Relaxed surfaces of FeSe2 (P21/c)

Miller indices refer to the conventional cell with roughly a = 8.8 Å, b = 5.7 Å, c = 5.8 Å, beta = 103.0°. A slab's termination, or an adsorbate's site, needn't be the most stable one. Unless it was free, the lattice is the bulk crystal's, which may come from another functional.

A (31-1) slab (30 Fe and 60 Se atoms), relaxed in r2SCAN+rVV10:
90
Lattice="8.1659 0 0 2.7332 13.8176 0 0 0 26.275" pbc="T T F"
Se 4.444 1.372 7.202
Se 8.988 13.388 7.209
Se 3.165 4.385 7.385
Se 4.203 11.345 7.629
Se 7.471 2.505 7.79
Se 4.052 13.734 7.815
Se 6.683 8.817 7.853
Fe 5.325 3.345 8.061
Se 1.514 7.406 8.146
Se 6.957 12.116 8.143
Fe 1.247 3.566 8.316
Se 5.751 5.599 8.284
Se 9.554 9.986 8.347
Fe 3.6 6.411 8.537
Fe 7.573 6.776 8.808
Fe 3.35 0.328 9.048
Fe 7.447 0.344 9.016
Se 4.525 8.426 8.965
Fe 3.415 10.342 9.557
Fe 7.518 10.281 9.558
Se 2.383 2.313 9.804
Se 8.468 4.901 9.834
Se 5.399 0.64 10.181
Se 5.45 3.112 10.369
Se 2.461 12.329 10.353
Fe 5.399 6.914 10.55
Se 3.386 5.635 10.571
Fe 1.449 6.89 10.553
Se 7.499 8.15 10.622
Se 8.427 1.501 10.826
Se 5.498 10.703 10.777
Se 5.496 13.141 11.055
Se 2.407 8.966 11.278
Se 8.548 11.453 11.389
Fe 3.426 3.537 11.54
Fe 7.478 3.573 11.551
Fe 3.436 13.447 12.188
Fe 7.536 13.442 12.196
Se 6.472 5.553 12.285
Se 4.424 8.094 12.382
Se 1.354 3.863 12.692
Se 3.86 1.676 12.922
Se 1.387 6.354 12.93
Se 7.527 8.871 13.07
Fe 5.49 10.097 13.137
Fe 9.573 10.097 13.137
Se 3.454 11.323 13.205
Se 6.861 0.023 13.345
Se 4.387 4.701 13.353
Se 6.893 2.514 13.583
Se 6.556 12.101 13.893
Se 1.776 0.824 13.99
Fe 7.545 6.747 14.087
Fe 3.445 6.753 14.079
Fe 0.769 2.803 14.724
Fe 4.822 2.839 14.735
Se 2.433 8.742 14.886
Se 8.573 11.229 14.997
Se 5.484 7.053 15.22
Se 7.987 4.876 15.449
Se 5.482 9.491 15.498
Se 4.861 0.741 15.704
Se 3.481 12.044 15.653
Fe 5.581 13.281 15.725
Fe 9.531 13.304 15.722
Se 2.798 3.265 15.906
Se 8.52 7.866 15.922
Se 2.848 5.737 16.094
Se 7.946 1.475 16.441
Se 5.865 4.064 16.471
Fe 3.463 9.914 16.717
Fe 7.565 9.852 16.718
Fe 4.898 6.049 17.227
Fe 8.966 6.032 17.259
Se 6.456 11.769 17.31
Fe 3.408 13.418 17.467
Fe 7.38 13.783 17.738
Se 9.593 10.209 17.928
Se 2.497 0.778 17.991
Fe 7 2.811 17.959
Se 4.024 8.079 18.132
Se 9.466 12.788 18.129
Fe 2.922 3.032 18.214
Se 4.298 11.378 18.422
Se 0.776 3.872 18.485
Se 6.928 6.461 18.46
Se 6.777 8.85 18.646
Se 5.082 1.992 18.89
Se 3.804 5.005 19.073
Se 1.992 6.806 19.066

A (021) slab (30 Fe and 60 Se atoms), relaxed in r2SCAN+rVV10 with the first 31 atoms held:
90
Lattice="8.8756 0 0 2.7087 12.6636 0 0 0 26.5017" pbc="T T F"
Fe 1.656 5.779 11.174
Fe 5.792 11.545 11.463
Fe 7.219 4.647 11.752
Se 1.456 2.194 12.2
Se 3.487 11.687 12.19
Se 3.599 5.062 12.333
Se 4.276 8.238 12.353
Fe 2.333 9.597 12.455
Se 10.043 7.568 12.65
Fe 3.761 2.699 12.743
Se 9.365 4.428 12.7
Se 7.031 0.97 12.786
Se 9.063 10.493 12.835
Fe 7.897 8.464 13.03
Se 5.954 9.824 13.133
Se 3.922 0.336 13.152
Se 6.066 3.203 13.285
Se 6.743 6.375 13.295
Fe 0.302 0.75 13.734
Fe 4.438 6.516 14.023
Fe 8.574 12.282 14.312
Se 2.133 6.658 14.75
Se 2.81 9.829 14.76
Se 2.245 0.033 14.893
Se 2.922 3.209 14.913
Fe 0.979 4.569 15.015
Se 8.688 2.54 15.21
Se 8.386 8.605 15.345
Fe 5.115 10.334 15.303
Se 10.72 12.063 15.26
Se 7.709 5.465 15.395
Se 3.108 9.071 7.015
Se 4.28 12.244 7.078
Se 3.5 2.283 7.197
Se 4.125 5.607 7.266
Se 9.899 5.042 7.49
Fe 2.339 7.077 7.538
Se 0.992 1.927 7.565
Se 9.754 11.07 7.574
Se 9.007 7.872 7.748
Fe 3.773 0.056 7.83
Se 5.859 7.15 7.995
Se 6.716 10.406 8.021
Se 6.073 0.564 8.142
Se 6.662 3.858 8.142
Fe 7.825 5.894 8.071
Fe 3.014 10.786 8.58
Fe 4.355 3.871 8.874
Fe 8.611 9.674 9.187
Se 2.106 4.075 9.6
Se 2.818 7.254 9.705
Se 4.987 10.057 9.712
Se 2.934 0.578 9.858
Fe 1.009 1.968 9.873
Se 11.408 12.609 10.053
Se 7.707 2.858 10.188
Fe 5.112 7.707 10.198
Se 10.731 9.489 10.155
Se 8.384 6 10.258
Fe 6.557 0.83 10.466
Se 4.605 2.185 10.58
Se 5.258 5.348 10.589
Se 7.418 8.241 10.724
Se 8.117 11.4 10.741
Se 5.326 8.011 15.549
Fe 6.533 3.435 15.593
Se 4.601 4.815 15.724
Se 5.393 1.398 15.805
Se 7.45 10.876 15.804
Fe 10.44 8.326 16.337
Fe 3.116 1.528 16.623
Fe 7.168 7.361 16.844
Se 0.804 1.488 17.348
Se 1.314 4.784 17.334
Se 4.362 10.825 17.473
Fe 11.257 12.057 17.497
Fe 5.136 8.631 17.644
Se 3.223 7.529 17.664
Fe 3.715 5.283 17.784
Se 10.133 10.102 17.864
Fe 8.111 11.278 17.939
Fe 5.393 1.443 18.019
Se 6.916 3.384 17.982
Se 9.187 6.99 17.951
Se 3.747 3.05 18.346
Se 6.232 12.575 18.374
Se 5.729 6.382 18.475
Se 7.159 9.25 18.535
Fe 9.077 3.215 18.601
Se 6.872 0.103 19.057

A (310) slab (48 Fe and 96 Se atoms), relaxed in r2SCAN+rVV10:
144
Lattice="5.8029 0 0 1.66 38.5517 0 0 0 24.4295" pbc="T T F"
Se 3.081 37.521 7.839
Se 3.44 11.788 7.903
Se 0.864 14.134 7.935
Se 6.874 31.017 7.861
Se 5.374 5.372 8.016
Se 4.833 8.663 7.988
Se 3.688 15.126 8.04
Se 5.197 18.303 8.004
Se 3.234 24.679 8.012
Se 2.63 27.969 8.038
Se 1.927 34.028 7.962
Se 0.851 2.274 8.124
Se 4.687 21.59 8.141
Se 4.759 33.267 8.176
Se 3.741 1.166 8.296
Fe 4.618 3.346 8.52
Fe 2.812 9.627 8.502
Fe 5.681 16.233 8.521
Fe 6.372 28.907 8.532
Fe 3.677 35.406 8.493
Se 2.387 4.185 8.589
Se 2.2 17.016 8.617
Fe 2.615 22.621 8.58
Se 6.181 23.46 8.6
Se 4.119 29.847 8.632
Fe 3.009 31.901 8.58
Se 5.82 36.222 8.649
Se 2.004 7.43 8.658
Se 0.613 10.447 8.716
Fe 5.458 12.436 8.693
Se 1.869 20.391 8.71
Se 5.635 26.724 8.68
Fe 6.914 38.119 8.719
Fe 2.821 13.467 9.545
Fe 1.757 0.627 9.598
Fe 5.633 7.011 9.577
Fe 5.509 19.911 9.592
Fe 3.485 26.3 9.6
Fe 6.601 32.709 9.612
Se 3.411 6.733 10.538
Se 3.386 19.561 10.534
Se 3.455 9.964 10.635
Se 1.281 26.016 10.556
Se 1.313 29.254 10.642
Se 2.881 35.672 10.582
Se 4.735 3.523 10.71
Se 4.883 13.173 10.655
Se 4.896 16.455 10.656
Se 2.837 32.411 10.688
Se 5.614 0.232 10.754
Se 2.685 22.831 10.761
Fe 2.669 4.497 10.942
Fe 5.614 10.908 10.919
Fe 2.673 17.34 10.887
Fe 3.497 30.203 10.935
Fe 6.49 36.616 10.878
Fe 6.397 23.782 10.972
Se 0.5 5.454 11.208
Se 2.033 11.865 11.201
Se 2 15.105 11.207
Se 6.36 18.344 11.206
Se 4.207 24.736 11.218
Se 5.723 31.149 11.219
Se 5.788 34.357 11.215
Se 4.343 37.639 11.163
Se 1.885 2.307 11.287
Se 0.53 8.653 11.28
Se 5.63 21.579 11.321
Se 4.209 27.95 11.268
Fe 5.623 14.786 12.149
Fe 3.586 34.061 12.141
Fe 2.725 8.36 12.208
Fe 6.398 27.646 12.222
Fe 5.537 1.945 12.289
Fe 3.5 21.219 12.28
Se 3.492 14.427 13.108
Se 2.79 27.352 13.149
Se 7.238 33.698 13.142
Se 3.334 1.648 13.215
Se 3.4 4.857 13.211
Se 4.914 8.056 13.162
Se 4.915 11.269 13.211
Se 2.763 17.662 13.223
Se 1.32 20.901 13.222
Se 1.286 24.141 13.228
Se 2.82 30.552 13.221
Se 6.44 36.918 13.266
Fe 5.625 5.802 13.494
Fe 2.725 12.223 13.458
Fe 6.45 18.666 13.542
Fe 3.509 25.098 13.51
Fe 6.454 31.508 13.487
Fe 4.292 37.941 13.551
Se 0.483 3.594 13.742
Se 0.635 13.175 13.668
Se 4.388 32.483 13.72
Se 3.509 35.774 13.676
Se 0.439 0.334 13.847
Se 2.007 6.752 13.787
Se 4.227 19.55 13.774
Se 4.24 22.832 13.774
Se 5.668 26.041 13.795
Se 2.039 9.99 13.873
Se 5.737 16.445 13.896
Se 5.712 29.273 13.891
Fe 2.522 3.297 14.817
Fe 5.637 9.706 14.83
Fe 3.614 16.095 14.837
Fe 1.563 35.378 14.832
Fe 6.302 22.538 14.884
Fe 3.49 28.995 14.853
Se 3.487 9.282 15.75
Se 1.451 15.615 15.72
Fe 3.665 23.569 15.737
Se 2.707 25.558 15.713
Fe 3.869 36.438 15.711
Fe 0.311 4.104 15.849
Se 5.004 6.159 15.798
Se 2.942 12.545 15.83
Fe 0.705 13.384 15.85
Se 1.12 18.989 15.812
Se 1.316 28.576 15.772
Se 6.736 31.821 15.841
Se 4.963 38.336 15.78
Fe 5.446 0.6 15.936
Fe 2.751 7.099 15.897
Fe 3.442 19.772 15.909
Fe 6.311 26.379 15.928
Fe 4.505 32.66 15.91
Se 5.381 34.84 16.133
Se 4.364 2.738 16.253
Se 4.436 14.416 16.289
Se 2.469 33.732 16.305
Se 0.69 8.037 16.392
Se 5.889 11.327 16.417
Se 3.926 17.702 16.425
Se 5.434 20.88 16.39
Se 4.289 27.343 16.442
Se 3.749 30.634 16.414
Se 1.393 1.978 16.467
Se 2.456 21.872 16.495
Se 5.683 24.218 16.526
Se 2.249 4.988 16.568
Se 1.899 37.036 16.59

A (10-2) slab (24 Fe and 48 Se atoms), relaxed in r2SCAN+rVV10:
72
Lattice="5.7453 0 0 0 17.3406 0 0 0 24.6896" pbc="T T F"
Se 2.126 2.2 7.126
Se 0.746 10.871 7.126
Se 4.991 3.546 7.267
Se 3.627 12.217 7.267
Se 2.083 7.846 7.556
Se 0.79 16.516 7.556
Fe 0.073 1.38 7.833
Fe 2.8 10.051 7.833
Fe 2.939 4.163 8.159
Fe 5.679 12.833 8.159
Se 3.639 0.621 8.319
Se 4.979 9.291 8.319
Fe 0.069 7.102 8.424
Fe 2.804 15.772 8.424
Se 0.735 4.858 8.733
Se 2.138 13.528 8.733
Se 3.618 6.345 8.889
Se 5 15.016 8.889
Se 0.714 1.817 9.968
Se 2.159 10.487 9.968
Se 3.592 3.297 10.15
Se 5.026 11.968 10.15
Se 0.771 7.541 10.504
Se 2.101 16.211 10.504
Fe 2.868 1.066 10.583
Fe 0.005 9.736 10.583
Fe 0.003 3.925 10.9
Fe 2.869 12.595 10.9
Fe 2.876 6.764 11.202
Fe 5.742 15.435 11.202
Se 4.994 0.317 11.309
Se 3.624 8.988 11.309
Se 2.168 4.542 11.682
Se 0.704 13.213 11.682
Se 5.035 6.037 11.847
Se 3.583 14.707 11.847
Se 2.162 1.523 12.842
Se 0.71 10.193 12.842
Se 5.041 3.017 13.008
Se 3.577 11.687 13.008
Se 2.121 7.242 13.38
Se 0.751 15.912 13.38
Fe 0.003 0.795 13.487
Fe 2.87 9.465 13.487
Fe 2.876 3.634 13.789
Fe 5.742 12.305 13.789
Fe 5.74 6.494 14.106
Fe 2.878 15.164 14.106
Se 3.644 0.018 14.186
Se 4.974 8.689 14.186
Se 0.719 4.262 14.539
Se 2.154 12.932 14.539
Se 3.586 5.742 14.722
Se 5.032 14.413 14.722
Se 0.745 1.214 15.8
Se 2.127 9.884 15.8
Se 3.607 2.702 15.957
Se 5.01 11.372 15.957
Fe 2.942 0.458 16.266
Fe 5.676 9.128 16.266
Se 0.766 6.938 16.371
Se 2.106 15.609 16.371
Fe 0.067 3.396 16.53
Fe 2.806 12.067 16.53
Fe 2.945 6.179 16.856
Fe 5.672 14.849 16.856
Se 3.662 8.384 17.134
Se 4.956 17.054 17.134
Se 2.118 4.013 17.422
Se 0.754 12.683 17.422
Se 4.999 5.359 17.564
Se 3.619 14.029 17.564

A (011) slab (18 Fe and 36 Se atoms), relaxed in r2SCAN+rVV10 with the first 20 atoms held:
54
Lattice="8.1659 0 0 -1.472 8.7527 0 0 0 25.981" pbc="T T F"
Se -1.125 7.934 10.86
Se 2.432 0.512 11.096
Fe 1.407 2.677 11.45
Fe 5.49 2.677 11.45
Se 0.383 4.842 11.804
Se 2.468 6.172 12.04
Se 5.512 0.343 12.094
Se 3.462 3.186 12.589
Fe 2.02 8.273 13.009
Fe 6.102 8.272 13.01
Se 5.501 5.995 13.086
Se 0.389 1.655 13.345
Se 6.549 3.019 13.58
Se -0.035 7.431 13.84
Fe -0.635 5.154 13.915
Fe 3.446 5.154 13.917
Se 3.477 1.488 14.336
Se 1.426 4.331 14.831
Se 2.998 7.255 14.885
Se 5.083 8.584 15.121
Se 6.923 1.865 7.367
Se -0.181 4.595 7.86
Se 4.646 5.283 7.867
Se 6.427 7.005 7.881
Se 1.589 0.771 7.959
Fe 0.546 2.637 8.722
Fe 6.254 3.621 8.903
Se 1.483 6.75 8.893
Fe 7.583 0.283 9.035
Fe 3.452 0.224 9.115
Se 4.416 2.256 9.381
Se 2.404 3.702 9.609
Fe -0.681 5.881 9.763
Se 4.045 8.102 9.772
Fe 3.409 5.805 9.861
Se 7.479 2.145 10.473
Se 5.483 5.021 10.723
Fe 1.443 2.014 15.472
Fe 5.519 1.988 15.454
Se 4.532 4.156 15.807
Se 6.617 5.506 16.032
Se -0.012 8.432 16.173
Se 7.554 2.457 16.694
Fe 2.09 7.63 16.913
Se 1.433 5.355 17.142
Fe 6.1 7.568 17.12
Se 4.451 0.996 17.368
Se 2.543 2.442 17.595
Fe -0.597 4.512 17.793
Fe 3.586 4.528 17.818
Se 3.986 6.777 17.831
Se 7.586 0.721 18.393
Se 5.549 4.214 19.003
Se 6.867 6.332 19.08

A (100) slab (12 Fe and 24 Se atoms), relaxed in r2SCAN+rVV10 with the first 16 atoms held:
36
Lattice="5.7453 0 0 0 5.8029 0 0 0 29.8989" pbc="T T F"
Se 4.999 2.619 11.306
Se 3.619 5.521 11.306
Se 2.126 1.942 12.848
Se 0.746 4.844 12.848
Fe 5.744 2.727 13.539
Fe 2.874 5.629 13.539
Se 5.033 0.53 14.198
Se 3.585 3.432 14.198
Se 2.165 0.505 15.7
Se 0.707 3.407 15.7
Fe 2.873 2.696 16.392
Fe 0 5.597 16.392
Se 5.038 1.985 17.084
Se 3.58 4.886 17.084
Se 2.16 1.96 18.586
Se 0.712 4.861 18.586
Se 2.121 2.656 7.084
Se 0.752 5.558 7.084
Fe 0.063 1.807 7.903
Fe 2.81 4.708 7.903
Se 3.589 1.131 8.377
Se 5.029 4.033 8.377
Se 0.72 1.116 9.978
Se 2.153 4.017 9.978
Fe 2.872 1.832 10.604
Fe 0.001 4.733 10.604
Fe 0 2.661 19.248
Fe 2.873 5.562 19.248
Se 4.983 0.582 19.899
Se 3.635 3.484 19.899
Se 0.765 2.807 21.566
Se 2.107 5.709 21.566
Fe 5.677 0.652 22.011
Fe 2.941 3.553 22.011
Se 3.634 1.505 22.731
Se 4.984 4.407 22.731

A (112) slab (30 Fe and 60 Se atoms), relaxed in r2SCAN+rVV10 with the first 30 atoms held:
90
Lattice="10.5728 0 0 -5.107 11.8163 0 0 0 25.5277" pbc="T T F"
Se 1.383 9.842 10.74
Fe -0.184 11.619 10.653
Se 5.938 7.2 10.971
Se 0.555 3.147 11.145
Se 3.186 4.952 11.293
Fe 3.589 10.018 11.548
Fe -3.087 8.923 11.676
Fe 0.81 7.829 11.804
Se 6.32 1.078 12.059
Se 8.951 2.884 12.208
Se -1.539 10.647 12.381
Se 3.016 8.005 12.612
Se 6.156 4.462 12.694
Fe 4.583 6.227 12.699
Fe -2.094 5.134 12.828
Se 5.605 9.867 12.792
Se 0.779 0.401 12.864
Se 3.368 2.263 13.043
Fe 1.801 4.041 12.957
Se 0.228 5.806 12.962
Se 2.816 11.438 13.275
Se -2.567 7.384 13.448
Se 0.064 9.19 13.597
Fe 5.574 2.439 13.851
Fe 9.471 1.345 13.979
Fe 2.795 0.25 14.107
Se 3.198 5.316 14.362
Se 5.829 7.121 14.511
Se 0.446 3.068 14.684
Se 5.001 0.426 14.916
Se 3.913 9.522 6.949
Se 4.844 2.759 7.447
Se 7.765 4.775 7.483
Se -0.624 6.071 7.57
Se 1.15 8.745 7.778
Se -3.353 7.869 8.023
Se 1.62 1.312 8.187
Se 1.829 3.732 8.174
Se 4.468 5.775 8.318
Fe -1.06 8.296 8.306
Fe 5.66 9.434 8.354
Fe 4.029 1.026 8.489
Fe 3.043 7.575 8.463
Se 9.051 2.99 8.589
Se 6.456 0.526 8.879
Fe 2.753 10.184 8.937
Se -1.333 10.57 8.859
Fe 6.688 5.834 9.208
Fe 3.916 3.622 9.392
Fe 0.046 4.665 9.387
Se 4.311 8.651 9.891
Se -3.587 10.469 9.919
Se 1.604 6.43 10.041
Se 9.229 0.148 10.225
Se 6.14 3.777 10.24
Fe 7.692 2.011 10.363
Fe 1.037 0.876 10.477
Se -1.864 5.607 10.524
Se 3.331 1.586 10.595
Se -1.231 7.937 10.58
Se 3.037 8.714 15.022
Fe 1.457 10.485 14.992
Se 7.615 2.319 15.062
Se 8.243 4.649 15.122
Fe 5.34 9.361 15.217
Fe -1.296 8.258 15.31
Se 0.242 6.477 15.399
Se -2.793 10.155 15.446
Se 4.781 3.834 15.604
Se 2.062 1.623 15.762
Se 4.818 11.611 15.79
Fe 2.441 6.64 16.234
Fe 6.337 5.573 16.25
Fe -0.305 4.442 16.448
Fe 3.578 0.145 16.707
Se 0.076 9.542 16.764
Se 2.629 11.506 16.859
Se -2.693 7.242 17.031
Fe 3.319 2.724 17.194
Fe 0.728 0.856 17.314
Fe 7.444 1.97 17.298
Se 1.921 4.559 17.294
Se 5.245 8.858 17.419
Se 4.541 6.547 17.474
Se -0.848 2.409 17.62
Se 5.234 1.549 17.847
Se 1.777 8.089 17.873
Se 7.002 4.205 18.099
Se -1.39 5.468 18.195
Se 2.481 0.809 18.715

A (112) slab (30 Fe and 60 Se atoms), relaxed in r2SCAN+rVV10 with the first 30 atoms held:
90
Lattice="10.5728 0 0 -5.107 11.8163 0 0 0 25.5277" pbc="T T F"
Se 1.383 9.842 10.74
Fe -0.184 11.619 10.653
Se 5.938 7.2 10.971
Se 0.555 3.147 11.145
Se 3.186 4.952 11.293
Fe 3.589 10.018 11.548
Fe -3.087 8.923 11.676
Fe 0.81 7.829 11.804
Se 6.32 1.078 12.059
Se 8.951 2.884 12.208
Se -1.539 10.647 12.381
Se 3.016 8.005 12.612
Se 6.156 4.462 12.694
Fe 4.583 6.227 12.699
Fe -2.094 5.134 12.828
Se 5.605 9.867 12.792
Se 0.779 0.401 12.864
Se 3.368 2.263 13.043
Fe 1.801 4.041 12.957
Se 0.228 5.806 12.962
Se 2.816 11.438 13.275
Se -2.567 7.384 13.448
Se 0.064 9.19 13.597
Fe 5.574 2.439 13.851
Fe 9.471 1.345 13.979
Fe 2.795 0.25 14.107
Se 3.198 5.316 14.362
Se 5.829 7.121 14.511
Se 0.446 3.068 14.684
Se 5.001 0.426 14.916
Se 3.898 9.486 6.946
Se 4.818 2.766 7.423
Se 7.759 4.772 7.484
Se -0.629 6.073 7.574
Se 1.143 8.746 7.781
Se -3.357 7.868 8.017
Se 1.623 1.315 8.184
Se 1.832 3.734 8.176
Se 4.467 5.775 8.313
Fe -1.065 8.291 8.31
Fe 5.664 9.449 8.35
Fe 4.032 1.024 8.492
Fe 3.044 7.58 8.458
Se 9.049 2.995 8.596
Se 6.457 0.529 8.873
Fe 2.739 10.186 8.93
Se -1.333 10.57 8.856
Fe 6.68 5.831 9.211
Fe 3.919 3.62 9.398
Fe 0.045 4.663 9.384
Se 4.315 8.658 9.885
Se -3.585 10.469 9.92
Se 1.605 6.432 10.042
Se 9.234 0.146 10.216
Se 6.136 3.772 10.237
Fe 7.688 2.006 10.354
Fe 1.039 0.878 10.476
Se -1.868 5.607 10.526
Se 3.333 1.587 10.592
Se -1.232 7.937 10.581
Se 3.037 8.711 15.032
Fe 1.455 10.482 14.995
Se 7.616 2.319 15.062
Se 8.246 4.649 15.123
Fe 5.346 9.364 15.206
Fe -1.299 8.259 15.306
Se 0.242 6.481 15.395
Se -2.795 10.154 15.443
Se 4.78 3.835 15.604
Se 2.06 1.618 15.771
Se 4.821 11.613 15.782
Fe 2.438 6.651 16.232
Fe 6.336 5.574 16.256
Fe -0.297 4.444 16.446
Fe 3.586 0.158 16.709
Se 0.067 9.538 16.765
Se 2.631 11.502 16.853
Se -2.691 7.24 17.026
Fe 3.323 2.727 17.196
Fe 0.723 0.843 17.32
Fe 7.449 1.97 17.298
Se 1.925 4.559 17.299
Se 5.291 8.859 17.413
Se 4.537 6.567 17.475
Se -0.845 2.406 17.62
Se 5.238 1.548 17.841
Se 1.697 8.054 17.895
Se 7.008 4.203 18.095
Se -1.379 5.468 18.195
Se 2.491 0.823 18.719

A (010) slab (12 Fe and 24 Se atoms), relaxed in r2SCAN+rVV10:
36
Lattice="5.8029 0 0 -2.0715 8.6305 0 0 0 24.2502" pbc="T T F"
Se 4.014 0.685 7.048
Se 2.627 3.548 7.114
Se 3.99 6.458 7.114
Fe 1.966 1.506 7.923
Fe 4.705 4.371 7.923
Fe 1.875 7.187 7.941
Se -0.279 2.139 8.441
Se 1.143 5.013 8.447
Se -0.303 7.872 8.52
Se 2.611 2.125 9.991
Se 4.042 5.017 9.995
Se 2.619 7.882 9.954
Fe 4.796 1.471 10.672
Fe 1.859 4.313 10.677
Fe -1.08 7.169 10.69
Se 1.111 0.776 11.441
Se -0.328 3.628 11.397
Se 1.115 6.514 11.398
Se 4.013 0.776 12.809
Se 2.573 3.628 12.853
Se 4.016 6.514 12.852
Fe 1.895 1.471 13.579
Fe 4.76 4.313 13.573
Fe 1.822 7.169 13.56
Se -0.291 2.125 14.259
Se 1.141 5.017 14.255
Se -0.282 7.882 14.296
Se 2.599 7.872 15.73
Se 2.623 2.139 15.809
Se 4.045 5.013 15.804
Fe 4.868 1.506 16.328
Fe 1.804 4.371 16.327
Fe -1.026 7.187 16.309
Se -0.274 3.548 17.136
Se 1.088 6.458 17.136
Se 1.113 0.685 17.202

A (121) slab (30 Fe and 60 Se atoms), relaxed in r2SCAN+rVV10 with the first 27 atoms held:
90
Lattice="11.0189 0 0 4.0932 10.9424 0 0 0 25.937" pbc="T T F"
Fe 8.764 5.231 10.786
Se 6.498 10.235 10.823
Se 6.472 4.873 11.288
Se 4.73 7.613 11.27
Fe 12.855 5.365 11.708
Fe 14.096 9.262 11.843
Fe 11.244 2.216 11.978
Se 6.608 2.708 12.398
Se 12.443 10.91 12.415
Se 4.88 0.07 12.909
Fe 4.315 2.35 12.9
Se 10.676 8.288 12.863
Se 3.717 4.674 12.965
Fe 5.557 6.246 13.036
Se 12.998 7.412 12.955
Se 9.135 5.08 13.117
Se 7.398 7.817 13.107
Se 2.142 1.479 13.163
Se 11.458 4.204 13.209
Fe 6.799 10.142 13.172
Se 9.69 1.581 13.656
Se 4.507 9.784 13.674
Fe 10.89 10.276 14.094
Fe 8.038 3.23 14.229
Fe 9.279 7.127 14.364
Se 6.385 4.879 14.802
Se 4.643 7.619 14.784
Se 10.57 2.589 7.34
Se 5.226 1.163 7.505
Se 3.679 4.042 7.646
Se 1.969 1.13 7.969
Se 7.599 9.278 7.98
Fe 1.631 3.464 8.121
Se 12 5.815 8.095
Se 9.892 8.368 8.064
Se 4.361 9.017 8.192
Se 6.214 6.128 8.263
Fe 10.77 0.467 8.471
Se 8.526 5.1 8.456
Fe 13.673 7.398 8.514
Fe 10.456 10.491 8.532
Fe 8.758 2.656 8.615
Se 8.53 0.152 8.752
Se 6.504 2.755 8.903
Fe 3.832 0.381 9.259
Fe 5.004 4.44 9.438
Fe 6.298 8.217 9.576
Se 12.706 8.746 10.026
Se 3.389 6.024 10.113
Se 1.638 3.372 10.428
Se 10.952 6.082 10.441
Fe 10.396 8.385 10.434
Fe 7.477 1.38 10.577
Se 3.931 2.478 10.574
Se 9.758 10.668 10.591
Se 0.096 0.181 10.717
Se 8.197 7.504 10.742
Se 9.336 2.945 10.753
Se 6.924 1.418 15.327
Se 4.595 2.287 15.264
Se 2.926 4.99 15.311
Fe 13.367 7.305 15.337
Se 12.81 9.601 15.277
Fe 10.544 0.228 15.419
Se 1.342 1.794 15.526
Se 7.183 9.982 15.475
Fe 11.763 4.132 15.586
Se 11.173 6.4 15.622
Se 9.504 9.118 15.612
Se 7.722 6.486 15.983
Se 9.465 3.709 16.075
Fe 4.812 4.248 16.49
Fe 6.091 8.077 16.599
Fe 3.227 1.061 16.761
Se 4.449 9.729 17.123
Se 9.521 1.5 17.207
Fe 13.264 9.139 17.41
Fe 7.271 1.215 17.552
Fe 8.45 5.095 17.579
Se 13.627 6.987 17.689
Se 4.996 6.311 17.797
Se 5.169 0.397 17.917
Se 6.736 3.51 17.856
Se 12.155 3.98 17.863
Fe 9.636 9.057 17.925
Se 10.061 6.715 18.035
Se 3.38 3.141 18.065
Se 2.121 0.078 18.488
Se 7.399 8.718 18.469
Se 11.764 10.054 18.77

A (011) slab (36 Fe and 72 Se atoms), relaxed in r2SCAN+rVV10:
108
Lattice="8.1659 0 0 -2.9441 17.5054 0 0 0 26.2172" pbc="T T F"
Se 3.507 4.515 6.876
Se -1.232 15.132 7.393
Se 0.517 5.922 7.537
Se 2.382 7.52 7.53
Se 0.846 16.32 7.542
Se 5.539 1.54 7.67
Se 4.012 10.127 7.682
Se 1.934 13.4 8.198
Fe 4.606 3.47 8.429
Fe 2.07 4.298 8.523
Se 5.446 7.33 8.596
Se 3.953 16.144 8.596
Fe 2.039 9.521 8.691
Fe 5.896 9.657 8.739
Fe 3.505 0.856 8.756
Fe 7.449 0.862 8.767
Se 0.292 2.916 8.997
Se -1.182 11.687 8.968
Se 5.03 13.088 9.188
Se 6.456 4.39 9.264
Se 1.399 0.028 9.449
Se -0.107 8.768 9.368
Fe -0.72 6.504 9.502
Fe 3.41 6.553 9.53
Fe -2.168 15.253 9.492
Fe 1.908 15.279 9.509
Se 1.969 11.64 9.865
Se 3.31 2.799 10.061
Se 1.37 5.677 10.383
Se -0.121 14.434 10.427
Se 2.913 8.571 10.519
Se 1.466 17.335 10.544
Se 6.479 1.186 10.786
Se 4.987 9.948 10.769
Fe 1.328 3.371 11.092
Fe 5.424 3.36 11.092
Fe -0.096 12.096 11.071
Fe 4.006 12.116 11.11
Se 4.418 5.539 11.45
Se 2.968 14.279 11.426
Se 6.521 6.86 11.67
Se -0.069 9.771 11.706
Se 5.036 15.61 11.661
Se 1.382 1.004 11.762
Se 7.483 3.874 12.248
Se -2.122 12.618 12.222
Fe 1.969 8.946 12.641
Fe 6.077 8.945 12.641
Fe 3.449 0.197 12.669
Fe 7.539 0.195 12.665
Se -0.101 15.424 12.709
Se 1.371 6.678 12.761
Se 4.417 2.332 13.017
Se 2.965 11.08 12.972
Se 2.42 3.706 13.245
Se 0.968 12.454 13.2
Se 4.014 8.108 13.456
Fe 1.936 14.589 13.549
Se 2.542 16.867 13.509
Fe -0.692 5.841 13.576
Fe 3.415 5.841 13.576
Fe -2.154 14.591 13.552
Se 7.507 2.168 13.996
Se 6.068 10.912 13.97
Se 5.453 5.015 14.511
Se -1.136 7.926 14.548
Se 4.002 13.782 14.456
Se -2.595 16.682 14.556
Se 2.417 0.507 14.791
Se 0.967 9.247 14.768
Fe 1.379 2.67 15.107
Fe 5.481 2.69 15.146
Fe -0.039 11.426 15.125
Fe 4.057 11.415 15.125
Se 0.398 4.838 15.448
Se -1.094 13.6 15.432
Se 2.472 6.215 15.698
Se 0.975 14.956 15.673
Se 5.506 0.352 15.79
Se 4.015 9.109 15.834
Se 2.075 11.987 16.157
Se 3.415 3.146 16.353
Fe 1.974 8.233 16.687
Fe 6.105 8.282 16.716
Fe 0.533 17.013 16.708
Fe 4.609 17.039 16.726
Se 5.492 6.018 16.849
Se 3.985 14.759 16.768
Se 0.355 1.698 17.03
Se -1.071 10.396 16.953
Se 6.567 3.099 17.249
Se 5.093 11.87 17.221
Fe -0.511 5.129 17.478
Fe 3.346 5.265 17.526
Fe -2.064 13.924 17.45
Fe 1.88 13.93 17.461
Se -0.062 7.456 17.621
Se -1.512 16.147 17.621
Fe 3.315 10.489 17.694
Fe 0.779 11.317 17.789
Se 3.451 1.386 18.019
Se 1.373 4.659 18.535
Se -0.154 13.246 18.547
Se 3.003 7.266 18.688
Se 4.868 8.864 18.68
Se 1.595 15.971 18.675
Se 3.673 17.16 18.825
Se 1.878 10.271 19.341
